Relaxed surfaces of SbGeTe (P-3m1)

Miller indices refer to the conventional cell with roughly a = 4.1 Å, c = 11.7 Å. A slab's termination, or an adsorbate's site, needn't be the most stable one. Unless it was free, the lattice is the bulk crystal's, which may come from another functional.

A (0001) slab (2 Ge, 2 Sb and 2 Te atoms), relaxed in r2SCAN+rVV10:
6
Lattice="4.1438 0 0 -2.0719 3.5886 0 0 0 22.8416" pbc="T T F"
Te 0 2.392 7.125
Ge 0 0 8.54
Sb 2.072 1.196 10.624
Sb 0 2.392 12.218
Ge 0 0 14.301
Te 2.072 1.196 15.717
